Relaxed structures: Fm-3m SrTe(100) on P4/ncc Sr3SiO5(101)

4 cells of SrTe(100) on 1 of Sr3SiO5(101), with [001] along [010]; the film is strained by +3.3% and −4.1% in the plane and +0.4% along its normal. The learned potential PET-MAD placed the film on the substrate, for up to three pairs of terminations. DFT then relaxed up to 6 Å on each side of the interface, with the rest of the substrate held and the rest of the film rigid, and the same atoms of each slab alone.

The interface (70 O, 14 Si, 66 Sr and 24 Te atoms), relaxed in r2SCAN+rVV10:
174
Lattice="6.9025 0 0 0 12.8065 0 0 0 51.84" pbc="T T F"
O 4.913 7.38 6.838
O 0.039 10.204 6.755
O 1.435 1.945 6.947
Sr 4.877 10.963 7.239
O 6.032 0.419 7.532
Sr 1.24 4.508 7.485
O 2.392 6.673 7.5
Sr 0.262 8.153 7.608
O 6.032 3.084 7.747
Si 3.61 7.797 7.711
O 3.035 9.324 7.721
Si 0.074 1.722 7.818
Sr 1.332 11.625 7.913
Sr 3.732 1.694 7.955
Sr 4.837 5.219 8.219
O 3.433 12.399 8.922
O 2.819 3.827 9.165
O 0.006 5.536 9.276
O 4.115 7.47 9.255
O 0.599 1.483 9.365
O 5.654 10.284 9.556
O 0.731 8.526 10.222
Sr 2.15 6.468 10.28
Sr 5.641 12.787 10.276
Sr 3.366 9.832 10.437
O 4.463 2.217 10.494
Si 6.835 9.906 10.606
O 0.984 11.162 10.568
Si 3.455 3.498 10.652
Sr 6.849 3.432 10.751
Sr 2.138 0.495 11.015
O 4.251 4.858 11.056
Sr 5.6 7.003 11.054
O 2.375 3.058 11.8
O 3.451 7.875 11.955
O 6.178 9.651 12.096
O 4.176 12.027 12.117
O 0 0.997 12.258
O 1.076 5.813 12.413
Sr 4.731 1.924 13.184
O 6.178 3.948 13.19
Sr 1.28 8.327 13.184
Sr 3.451 5.429 13.52
O 2.375 10.541 13.486
Si 0 5.366 13.56
O 5.826 6.595 13.634
Sr 0 11.706 13.601
Si 3.451 11.769 13.56
O 2.726 0.381 13.93
Sr 1.28 2.405 13.936
Sr 4.731 8.808 13.936
O 4.527 11.322 14.707
O 3.451 3.332 14.862
O 0.725 5.108 15.003
O 2.726 7.484 15.025
O 0 9.26 15.166
O 5.826 1.27 15.32
Sr 5.623 3.784 16.091
Sr 2.172 10.187 16.091
O 0.725 12.211 16.097
Sr 3.451 0.886 16.427
O 4.527 5.997 16.393
Si 0 0.823 16.467
O 1.076 2.051 16.541
Sr 0 7.163 16.508
Si 3.451 7.226 16.467
Sr 2.172 4.265 16.843
O 4.176 8.644 16.837
Sr 5.623 10.668 16.843
O 2.375 6.779 17.614
O 3.451 11.595 17.769
O 6.178 0.565 17.91
O 4.176 2.941 17.931
O 0 4.717 18.073
O 1.076 9.534 18.227
Sr 4.731 5.644 18.998
O 6.178 7.668 19.004
Sr 1.28 12.048 18.998
O 2.375 1.454 19.3
Sr 3.451 9.15 19.334
Sr 0 2.62 19.415
Si 3.451 2.683 19.374
Si 0 9.086 19.374
O 5.826 10.315 19.448
O 2.726 4.101 19.744
Sr 1.28 6.125 19.75
Sr 4.731 12.528 19.75
O 4.527 2.236 20.521
O 3.451 7.052 20.676
O 0.725 8.828 20.817
O 2.726 11.204 20.839
O 6.894 0.219 20.914
O 5.833 5.01 21.323
O 0.799 3.188 21.772
Sr 2.146 1.114 21.87
Sr 5.595 7.514 22.003
Sr 3.419 4.589 22.16
O 4.418 9.697 22.344
Sr 6.843 10.919 22.337
Si 3.406 10.985 22.309
Si 0.097 4.524 22.366
O 1.131 5.79 22.513
Sr 5.657 1.596 22.62
Sr 2.22 8.075 22.639
O 4.203 12.387 22.611
O 2.245 10.699 23.407
O 3.36 2.579 23.723
O 0.796 0.718 23.776
O 4.298 6.225 23.77
O 6.522 4.121 23.895
O 6.876 8.485 23.913
O 6.323 11.452 24.757
Sr 3.41 0.007 25.104
Si 6.883 0.128 25.079
Sr 1.409 2.824 25.09
Sr 0.349 6.441 25.076
O 2.635 7.768 25.056
Sr 4.818 9.462 25.096
O 5.682 1.225 25.34
Si 3.711 6.558 25.269
Sr 4.755 3.502 25.438
Sr 1.306 9.876 25.602
O 2.945 5.201 25.862
O 5.004 7.063 26.161
O 1.054 0.297 26.274
O 3.32 10.842 26.254
Te 6.529 4.401 28.083
Sr 6.66 1.089 28.209
Te 3.266 1.654 28.218
Sr 2.846 4.823 28.388
Te 6.333 10.714 28.424
Sr 5.744 7.583 28.502
Sr 3.031 11.114 28.499
Te 2.334 7.91 28.56
Te 6.436 1.311 31.64
Sr 2.986 1.394 31.67
Sr 6.371 4.497 31.699
Te 2.91 4.584 31.716
Sr 6.34 10.903 31.729
Te 6.15 7.683 31.787
Sr 2.704 7.796 31.782
Te 2.893 11.007 31.809
Te 2.876 1.342 35.069
Sr 6.327 1.342 35.069
Sr 2.876 4.543 35.069
Te 6.327 4.543 35.069
Te 2.876 7.745 35.069
Sr 6.327 7.745 35.069
Sr 2.876 10.947 35.069
Te 6.327 10.947 35.069
Sr 2.876 1.342 38.422
Te 6.327 1.342 38.422
Te 2.876 4.543 38.422
Sr 6.327 4.543 38.422
Sr 2.876 7.745 38.422
Te 6.327 7.745 38.422
Te 2.876 10.947 38.422
Sr 6.327 10.947 38.422
Te 2.878 1.347 41.73
Te 6.33 4.549 41.73
Te 2.878 7.751 41.73
Te 6.33 10.952 41.73
Sr 6.336 1.345 41.777
Sr 2.885 4.546 41.777
Sr 6.336 7.748 41.777
Sr 2.885 10.95 41.777
Sr 2.88 1.346 44.99
Sr 6.332 4.548 44.99
Sr 2.88 7.75 44.99
Sr 6.332 10.951 44.99
Te 6.331 1.348 45.126
Te 2.88 4.55 45.126
Te 6.331 7.752 45.126
Te 2.88 10.953 45.126

The strained slab of Fm-3m SrTe(100) alone (24 Sr and 24 Te atoms), relaxed in r2SCAN+rVV10:
48
Lattice="6.9025 0 0 0 12.8065 0 0 0 30.24" pbc="T T F"
Te 2.873 1.355 6.74
Te 6.325 4.556 6.74
Te 2.873 7.758 6.74
Te 6.325 10.959 6.74
Sr 6.325 1.353 6.875
Sr 2.873 4.554 6.875
Sr 6.325 7.756 6.875
Sr 2.873 10.958 6.875
Sr 2.873 1.351 10.089
Te 6.324 1.353 10.135
Te 2.873 4.554 10.135
Sr 6.324 4.552 10.089
Sr 2.873 7.754 10.089
Te 6.324 7.756 10.135
Te 2.873 10.958 10.135
Sr 6.324 10.956 10.089
Te 2.87 1.349 13.443
Sr 6.321 1.349 13.443
Sr 2.87 4.55 13.443
Te 6.321 4.55 13.443
Te 2.87 7.752 13.443
Sr 6.321 7.752 13.443
Sr 2.87 10.954 13.443
Te 6.321 10.954 13.443
Sr 2.87 1.349 16.796
Te 6.321 1.349 16.796
Te 2.87 4.55 16.796
Sr 6.321 4.55 16.796
Sr 2.87 7.752 16.796
Te 6.321 7.752 16.796
Te 2.87 10.954 16.796
Sr 6.321 10.954 16.796
Te 2.872 1.354 20.104
Te 6.323 4.556 20.104
Te 2.872 7.758 20.104
Te 6.323 10.959 20.104
Sr 6.33 1.352 20.151
Sr 2.879 4.553 20.151
Sr 6.33 7.755 20.151
Sr 2.879 10.957 20.151
Sr 2.874 1.353 23.364
Sr 6.325 4.555 23.364
Sr 2.874 7.757 23.364
Sr 6.325 10.958 23.364
Te 6.325 1.355 23.5
Te 2.874 4.557 23.5
Te 6.325 7.759 23.5
Te 2.874 10.96 23.5

The interface (70 O, 14 Si, 66 Sr and 24 Te atoms), relaxed in r2SCAN+rVV10:
174
Lattice="6.9025 0 0 0 12.8065 0 0 0 51.84" pbc="T T F"
O 3.534 3.871 6.607
O 4.79 8.494 6.848
O 1.488 1.2 6.979
Sr 1.462 4.569 7.133
O 2.409 6.963 7.438
Sr 4.686 11.008 7.48
O 5.939 0.323 7.599
Sr 3.76 1.854 7.677
Si 0.165 1.524 7.842
O 6.424 3.02 7.824
Si 3.482 8.158 7.77
Sr 4.738 5.146 8.014
Sr 0.108 8.036 8.038
O 2.616 9.567 7.977
Sr 1.379 11.719 8.248
O 6.867 5.875 9.08
O 3.454 12.253 9.084
O 4.155 7.676 9.203
O 2.54 3.96 9.333
O 0.629 1.247 9.413
O 5.985 10.261 9.399
Sr 5.593 0.062 10.318
Sr 2.205 6.45 10.265
O 4.439 2.294 10.398
O 0.827 8.516 10.403
Sr 0.039 3.459 10.532
Si 3.406 3.544 10.65
Sr 3.406 9.89 10.631
Si 0.044 9.915 10.695
O 1.066 11.172 10.78
Sr 2.171 0.564 11.11
O 4.243 4.891 11.052
Sr 5.581 6.952 11.058
O 2.375 3.058 11.822
O 3.451 7.875 11.977
O 6.178 9.651 12.118
O 4.176 12.027 12.14
O 0 0.997 12.281
O 1.076 5.813 12.436
Sr 4.731 1.924 13.207
O 6.178 3.948 13.212
Sr 1.28 8.327 13.207
Sr 3.451 5.429 13.542
O 2.375 10.541 13.508
Si 0 5.366 13.582
Sr 0 11.706 13.623
Si 3.451 11.769 13.582
O 5.826 6.595 13.657
O 2.726 0.381 13.953
Sr 1.28 2.405 13.958
Sr 4.731 8.808 13.958
O 4.527 11.322 14.729
O 3.451 3.332 14.884
O 0.725 5.108 15.025
O 2.726 7.484 15.047
O 0 9.26 15.188
O 5.826 1.27 15.343
Sr 5.623 3.784 16.114
Sr 2.172 10.187 16.114
O 0.725 12.211 16.119
Sr 3.451 0.886 16.449
O 4.527 5.997 16.415
Si 0 0.823 16.489
Sr 0 7.163 16.53
Si 3.451 7.226 16.489
O 1.076 2.051 16.564
Sr 2.172 4.265 16.865
O 4.176 8.644 16.86
Sr 5.623 10.668 16.865
O 2.375 6.779 17.636
O 3.451 11.595 17.791
O 6.178 0.565 17.932
O 4.176 2.941 17.954
O 0 4.717 18.095
O 1.076 9.534 18.25
Sr 4.731 5.644 19.021
O 6.178 7.668 19.026
Sr 1.28 12.048 19.021
O 2.375 1.454 19.322
Sr 0 2.62 19.437
Si 3.451 2.683 19.396
Si 0 9.086 19.396
Sr 3.451 9.15 19.356
O 5.826 10.315 19.471
O 2.726 4.101 19.767
Sr 1.28 6.125 19.772
Sr 4.731 12.528 19.772
O 4.527 2.236 20.543
O 3.451 7.052 20.698
O 0.725 8.828 20.839
O 2.726 11.204 20.861
O 0.023 0.182 21
O 5.966 4.995 21.08
Sr 5.646 7.5 21.834
O 0.864 3.14 21.915
Sr 2.136 1.074 21.979
O 4.457 9.682 22.231
Si 0.042 4.496 22.294
Sr 6.821 10.892 22.321
Si 3.463 10.971 22.294
Sr 3.538 4.554 22.367
O 1.071 5.742 22.573
Sr 2.216 7.99 22.595
O 4.233 12.377 22.56
Sr 5.673 1.564 22.718
O 4.235 6.679 23.519
O 6.054 4.097 23.6
O 2.446 10.668 23.554
O 6.817 8.565 23.821
O 3.513 2.188 23.917
O 0.738 0.677 24.143
O 5.996 11.404 24.673
Sr 4.771 9.254 24.778
Sr 1.436 2.983 25.029
Si 3.616 6.512 25.027
O 2.984 5.022 25.104
Sr 0.252 6.324 25.122
O 2.5 7.712 25.084
Sr 3.434 12.772 25.084
Si 6.827 12.662 25.338
Sr 1.171 9.69 25.456
Sr 4.93 3.538 25.712
O 5.734 0.924 25.984
O 4.82 6.918 26.051
O 1.087 11.973 26.268
O 0.167 4.347 26.386
Te 4.566 10.779 28.033
Sr 4.539 7.502 28.411
Te 1.051 7.892 28.376
Sr 5.192 1.18 28.521
Te 1.732 1.502 28.502
Sr 0.947 4.609 28.539
Sr 1.278 11.185 28.6
Te 4.458 4.345 28.815
Sr 1.416 1.388 31.846
Sr 1.188 7.748 31.811
Te 4.642 7.721 31.827
Sr 4.68 10.89 31.834
Te 4.864 1.258 31.865
Te 1.194 4.567 31.936
Te 1.236 10.969 31.865
Sr 4.669 4.499 31.957
Te 1.258 1.325 35.207
Sr 4.71 1.325 35.207
Sr 1.258 4.527 35.207
Te 4.71 4.527 35.207
Te 1.258 7.728 35.207
Sr 4.71 7.728 35.207
Sr 1.258 10.93 35.207
Te 4.71 10.93 35.207
Sr 1.258 1.325 38.56
Te 4.71 1.325 38.56
Te 1.258 4.527 38.56
Sr 4.71 4.527 38.56
Sr 1.258 7.728 38.56
Te 4.71 7.728 38.56
Te 1.258 10.93 38.56
Sr 4.71 10.93 38.56
Te 1.261 1.331 41.868
Sr 4.719 1.328 41.915
Sr 1.268 4.53 41.915
Te 4.712 4.532 41.868
Te 1.261 7.734 41.868
Sr 4.719 7.731 41.915
Sr 1.268 10.933 41.915
Te 4.712 10.936 41.868
Sr 1.263 1.33 45.129
Sr 4.714 4.531 45.129
Sr 1.263 7.733 45.129
Sr 4.714 10.935 45.129
Te 4.714 1.332 45.264
Te 1.263 4.533 45.264
Te 4.714 7.735 45.264
Te 1.263 10.937 45.264
